Relaxed surfaces of CuMnFeO4 (P4122)

Miller indices refer to the conventional cell with roughly a = 5.8 Å, c = 8.8 Å. A slab's termination, or an adsorbate's site, needn't be the most stable one. Unless it was free, the lattice is the bulk crystal's, which may come from another functional.

A (001) slab (8 Cu, 8 Fe, 8 Mn and 32 O atoms, net moment 0.3 μB), relaxed in r2SCAN with the first 28 atoms held:
56
Lattice="5.6588 0 0 0 5.6588 0 0 0 31.7748" pbc="T T F"
O 0.087 1.457 11.778
Cu 1.377 0 11.881
O 2.709 1.456 11.905
Mn 1.369 2.829 11.881
O 2.709 4.203 11.856
O 0.087 4.202 11.984
Fe 4.194 4.194 13.04
O 4.202 0.087 14.097
Cu 0 1.377 14.2
Mn 2.829 1.369 14.2
O 1.456 2.709 14.175
O 4.203 2.709 14.224
O 1.457 0.087 14.302
Fe 1.465 4.194 15.359
O 5.572 4.202 16.416
Cu 4.282 0 16.519
O 2.95 1.456 16.494
Mn 4.289 2.829 16.519
O 2.95 4.203 16.543
O 5.572 1.457 16.621
Fe 1.465 1.465 17.678
O 1.457 5.572 18.735
O 4.203 2.95 18.813
Cu 0 4.282 18.837
Mn 2.829 4.289 18.837
O 1.456 2.95 18.862
O 4.202 5.572 18.94
Fe 4.194 1.465 19.997
O 5.442 4.253 7.316
Cu 4.265 0.025 7.363
O 3.007 1.443 7.358
O 5.545 1.442 7.38
Mn 4.287 2.849 7.431
O 3.015 4.268 7.741
Fe 1.465 1.432 8.364
Cu 0.051 4.271 9.52
O 1.512 5.564 9.537
O 1.515 2.939 9.61
Mn 2.858 4.28 9.572
O 4.229 2.956 9.66
O 4.212 5.521 9.802
Fe 4.19 1.449 10.76
Cu 1.366 0.034 21.086
O 0.075 1.461 21.054
Mn 1.359 2.823 21.093
O 2.664 4.233 21.099
O 2.731 1.463 21.211
O 0.112 4.237 21.561
Fe 4.037 4.238 22.398
O 4.249 0.082 23.544
Mn 2.883 1.4 23.492
O 1.468 2.67 23.524
O 4.242 2.734 23.521
Cu 0.008 1.418 23.584
Fe 0.612 4.289 23.631
O 1.467 0.217 23.907

A (112) slab (16 Cu, 16 Fe, 16 Mn and 64 O atoms, net moment 4 μB), relaxed in r2SCAN:
112
Lattice="8.0028 0 0 0 12.2509 0 0 0 26.4028" pbc="T T F"
O 0.866 11.57 7.204
O 1.184 8.427 7.373
Cu 7.115 11.406 7.412
Mn 2.919 8.458 7.611
O 4.806 8.632 7.571
O 5.202 11.472 7.569
O 3.177 6.676 8.136
Cu 4.976 3.877 8.412
O 6.82 4.027 8.405
Cu 5.027 6.97 8.607
Fe 1.943 11.627 8.605
Mn 5.005 0.714 8.725
O 3.161 0.774 8.687
O 3.135 3.709 8.692
Fe 8.002 8.399 8.73
O 6.875 9.91 8.713
O 6.89 0.861 8.839
O 6.913 6.893 8.791
O 3.077 10.029 8.772
Mn 5.04 10.033 8.78
Fe 2.444 5.343 9.142
Fe 7.518 2.574 9.237
Mn 6.946 5.419 9.882
Mn 2.993 2.333 9.973
O 4.921 2.171 10.057
O 1.131 2.354 10.114
O 5.018 5.651 10.082
O 0.89 5.518 10.162
O 4.918 8.801 10.231
O 5.089 11.499 10.19
Cu 7.036 11.663 10.24
O 1.067 8.597 10.331
Cu 3.015 8.723 10.304
O 0.959 11.559 10.269
O 7.037 3.953 11.136
O 2.892 7.169 11.483
O 2.967 1.23 11.593
Cu 0.951 4.2 11.622
Cu 1.006 1.141 11.675
Fe 5.864 2.546 11.662
O 2.964 4.165 11.669
Fe 4.064 5.713 11.7
Mn 1.007 7.251 11.681
O 7.109 7.259 11.734
Fe 6.055 8.826 11.727
Mn 1.025 10.361 11.716
Fe 4.013 11.88 11.7
O 7.127 10.38 11.769
O 7.046 1.117 11.882
O 2.906 10.389 11.883
Mn 2.972 2.906 13.131
O 0.957 6.068 13.143
O 1.095 9.06 13.144
O 4.884 2.895 13.216
O 1.086 3.008 13.153
Cu 7.032 5.964 13.162
Cu 3.03 9.019 13.241
O 5.088 11.975 13.25
O 0.883 12.088 13.187
O 5.096 5.923 13.259
O 4.958 8.915 13.26
Mn 6.973 12.077 13.272
O 3.044 1.615 14.521
O 6.907 4.594 14.52
O 3.125 4.603 14.634
Fe 1.863 0.186 14.741
Cu 5.007 1.591 14.728
Fe 0.011 3.103 14.702
Mn 5.027 4.622 14.687
Fe 2.053 6.157 14.676
O 3.108 7.724 14.668
Mn 5.009 7.732 14.722
Fe 0.062 9.27 14.702
O 6.966 10.818 14.734
O 6.969 1.502 14.81
Cu 4.952 10.784 14.781
O 6.894 7.814 14.919
O 3.036 11.031 15.267
O 4.96 3.424 16.134
Cu 7.016 6.26 16.098
O 5.069 6.387 16.072
Cu 3.034 3.32 16.163
O 1.088 3.484 16.212
O 0.917 6.183 16.171
O 4.892 9.466 16.241
O 5.132 0.379 16.289
O 0.919 0.561 16.346
O 1.016 9.332 16.321
Mn 6.995 0.4 16.43
Mn 2.944 9.564 16.52
Fe 3.516 0.159 17.165
Fe 6.446 9.641 17.26
O 2.889 1.871 17.563
Mn 1.039 4.95 17.623
O 7.079 4.955 17.631
O 2.912 8.09 17.612
Mn 1.004 2.018 17.677
O 7.162 1.959 17.716
O 2.873 5.073 17.689
Fe 4 6.585 17.672
O 7.136 11.274 17.71
Fe 5.944 3.356 17.798
Cu 1.026 8.013 17.796
O 2.818 10.956 17.997
Cu 0.974 11.106 17.99
O 7.178 8.307 18.267
O 1.2 3.512 18.834
O 0.805 6.352 18.832
Mn 6.92 6.525 18.792
Cu 3.114 3.578 18.991
O 5.185 6.556 19.029
O 4.867 3.414 19.198

A (103) slab (16 Cu, 16 Fe, 16 Mn and 64 O atoms, net moment 1.7 μB), relaxed in r2SCAN with the first 48 atoms held:
112
Lattice="5.6588 0 0 0 19.3453 0 0 0 25.1332" pbc="T T F"
O 5.572 3.552 10.602
O 0.087 13.15 10.642
O 1.456 17.857 10.568
O 4.203 17.88 10.611
O 4.202 8.275 10.664
Fe 4.194 10.143 10.847
Fe 1.465 0.382 10.895
Cu 4.282 2.224 11.21
Cu 0 7.093 11.192
Mn 2.829 7.1 11.188
Mn 1.369 11.896 11.21
Cu 0 16.7 11.228
Mn 2.829 16.693 11.232
Fe 1.465 4.065 11.525
Fe 4.194 13.65 11.573
O 5.572 0.896 11.818
O 4.203 5.912 11.809
O 0.087 10.643 11.778
O 4.202 15.518 11.756
O 2.95 0.958 11.93
O 1.456 5.936 11.852
O 2.709 10.703 11.89
O 1.457 15.617 11.937
Cu 1.377 9.413 12.567
Mn 4.289 19.086 12.567
O 1.457 3.21 13.196
O 2.709 8.124 13.243
O 2.95 17.869 13.204
O 1.456 12.891 13.281
O 4.203 12.915 13.324
O 5.572 17.931 13.315
O 4.202 3.309 13.377
O 0.087 8.184 13.355
Fe 4.194 5.177 13.56
Fe 1.465 14.761 13.608
Cu 0 2.127 13.905
Mn 2.829 2.134 13.902
Mn 1.369 6.93 13.923
Cu 0 11.734 13.941
Mn 2.829 11.727 13.945
Cu 4.282 16.603 13.923
Fe 1.465 18.445 14.238
Fe 4.194 8.684 14.287
O 4.203 0.946 14.522
O 0.087 5.677 14.491
O 4.202 10.552 14.47
O 5.572 15.275 14.532
O 1.456 0.97 14.566
O 2.188 7.437 7.716
O 5.626 17.935 7.83
O 5.255 8.466 7.881
O 1.42 12.957 7.898
O 4.201 13.076 7.904
O 2.651 18.107 7.948
O 1.534 3.825 8.021
Cu 1.081 0.067 8.076
O 4.262 3.829 8.294
Fe 1.496 5.7 8.26
Cu 4.005 7.277 8.431
Cu 5.646 11.869 8.413
Fe 4.196 14.806 8.415
Cu 0.065 2.6 8.537
Mn 2.792 11.912 8.464
Mn 1.37 16.887 8.482
Mn 2.872 2.622 8.619
Fe 1.159 8.763 8.627
O 4.226 1.279 8.814
Fe 4.181 18.668 8.813
O 1.421 10.665 8.911
O 0.132 15.525 8.935
O 4.201 10.866 9.148
O 2.702 15.637 9.109
O 1.492 1.454 9.233
O 5.541 5.939 9.208
O 2.989 5.918 9.477
Cu 1.39 14.273 9.69
Mn 4.335 4.756 9.913
O 1.446 8.159 10.483
O 2.722 13.075 10.521
O 3 3.519 10.58
O 2.707 5.751 14.566
O 2.973 15.333 14.583
O 1.461 10.668 14.668
Cu 1.291 4.442 15.275
Mn 4.296 14.187 15.339
O 2.637 3.21 15.672
O 3.014 12.932 15.932
O 1.498 17.63 15.901
O 4.208 7.797 16.029
O 5.526 13.003 16.039
O 0.091 3.091 16.121
O 1.443 7.88 16.155
Fe 4.427 0.372 16.439
Fe 1.498 9.814 16.37
O 4.229 17.812 16.38
Mn 2.859 16.537 16.518
Mn 1.521 1.906 16.613
Mn 2.775 6.512 16.592
Cu 5.625 6.574 16.678
Cu 4.302 11.655 16.711
Fe 1.472 13.703 16.665
Cu 0.051 16.595 16.652
O 4.255 15.264 16.836
Fe 4.085 3.434 16.881
O 4.135 5.314 17.124
O 0.396 0.672 17.196
O 1.494 15.44 17.212
O 1.419 5.552 17.252
O 2.995 10.35 17.294
O 0.039 10.452 17.319
O 3.278 1.597 17.353
Mn 4.411 9.081 17.502

A (113) slab (20 Cu, 20 Fe, 20 Mn and 80 O atoms, net moment 3.1 μB), relaxed in r2SCAN with the first 61 atoms held:
140
Lattice="8.0028 0 0 4.0014 15.1704 0 0 0 27.7006" pbc="T T F"
Mn 2.969 6.272 11.425
O 7.116 13.943 11.391
Mn 9.035 13.908 11.386
O 4.888 6.268 11.459
O 9.095 6.386 11.467
O 10.912 13.921 11.506
Fe 8.003 0.27 11.668
Cu 4.975 1.735 12.001
O 6.946 1.819 11.967
Cu 7.029 9.278 12.033
O 8.972 9.434 12.042
O 5.058 9.224 12.106
O 3.033 1.704 12.154
Fe 1.929 3.214 12.323
O 3.033 4.724 12.491
O 9.059 12.375 12.539
Cu 4.975 4.694 12.645
O 4.97 12.165 12.603
Cu 11.03 12.321 12.612
O 6.946 4.609 12.679
Fe 8.003 6.159 12.978
O 6.911 7.678 13.14
O 1.092 0.043 13.178
Mn 2.969 0.156 13.221
O 4.888 0.16 13.186
O 3.115 7.656 13.255
Mn 5.034 7.69 13.26
Fe 10.075 9.216 13.546
Mn 5.034 10.742 13.832
O 3.115 10.776 13.837
O 0.886 3.102 13.906
Mn 6.97 3.106 13.872
O 5.093 3.219 13.914
O 6.911 10.755 13.953
Fe 8.003 12.274 14.114
Cu 4.975 13.739 14.447
O 6.946 13.823 14.413
Cu 3.028 6.112 14.48
O 4.97 6.268 14.489
O 9.059 6.057 14.553
O 11.035 13.708 14.601
Fe 5.931 0.048 14.769
O 7.034 1.558 14.938
O 8.972 8.998 15.05
O 5.058 9.209 14.986
O 2.945 1.443 15.125
Cu 0.974 1.527 15.091
Cu 7.029 9.154 15.059
Fe 4.001 2.992 15.425
O 2.91 4.511 15.586
O 9.095 12.047 15.625
O 4.888 12.164 15.633
O 7.116 4.49 15.702
Mn 9.035 4.524 15.706
Mn 10.972 12.16 15.667
Fe 6.073 6.05 15.993
O 7.116 7.61 16.284
Mn 9.035 7.576 16.279
Mn 6.97 15.11 16.318
O 1.092 0.053 16.361
O 8.889 15.106 16.353
O 4.857 0.741 7.264
Cu 3.088 0.629 7.454
O 1.164 0.755 7.572
O 7.153 10.816 7.67
O 6.78 13.903 7.93
Fe 7.84 12.443 8.199
Cu 5.527 11.406 8.438
O 11.101 14.117 8.42
Mn 4.964 14.267 8.437
Fe 6.016 0.499 8.595
Mn 0.984 1.935 9.041
Mn 7.057 9.481 9.017
O 7.147 1.944 9.055
O 2.903 2.02 9.063
O 5.196 9.532 9.061
O 8.92 9.652 9.385
Fe 3.761 3.57 9.551
O 7.136 4.797 9.624
Cu 9.014 4.992 9.646
O 2.862 5.11 9.609
Cu 10.966 12.567 9.57
O 4.88 12.695 9.594
O 9.022 12.382 9.67
O 7.202 7.829 9.852
O 4.947 0.177 10.186
O 1.13 0.265 10.209
Cu 3.043 0.365 10.224
Fe 6.254 6.294 10.227
Cu 9.082 7.902 10.24
O 2.956 7.861 10.405
Fe 4.025 9.355 10.494
O 0.937 3.129 10.66
Mn 6.991 3.23 10.654
O 2.883 10.911 10.667
O 5.104 3.248 10.754
Mn 9.039 10.833 10.795
O 7.126 10.871 10.877
Fe 6.053 12.428 11.125
O 2.911 7.597 16.488
Fe 4.046 9.101 16.582
O 2.955 10.623 16.845
Cu 7.069 2.859 16.888
O 0.964 3.027 16.856
O 5.141 2.975 16.935
Cu 8.916 10.639 17.033
O 6.946 10.547 17.246
Fe 5.89 12.116 17.325
O 10.779 13.412 17.337
O 7.05 13.547 17.283
O 4.93 5.682 17.426
Cu 3.027 5.838 17.381
O 9.078 5.994 17.372
Cu 8.914 13.485 17.489
Fe 4.099 14.637 17.843
O 3.198 1.188 17.94
Mn 5.042 1.217 18.017
O 6.938 0.99 18.075
O 5.063 8.781 18.125
Mn 6.938 8.878 18.125
O 8.872 8.977 18.123
Fe 2.017 2.585 18.411
O 3.093 4.205 18.618
Mn 5.062 4.19 18.609
O 4.735 12.858 18.621
O 6.89 4.294 18.723
Mn 10.989 12.016 18.717
O 9.171 12.057 18.678
Fe 7.986 5.82 18.977
O 6.924 7.342 19.187
Fe 10.375 9.006 19.273
O 5.21 2.481 19.448
Cu 5.031 7.244 19.354
Cu 7.131 2.427 19.563
O 0.898 2.187 19.723
O 3.123 10.542 19.733
O 3.176 7.443 19.853
O 4.812 5.379 20.035
Mn 2.93 5.586 20.018
O 9.199 5.529 20.28
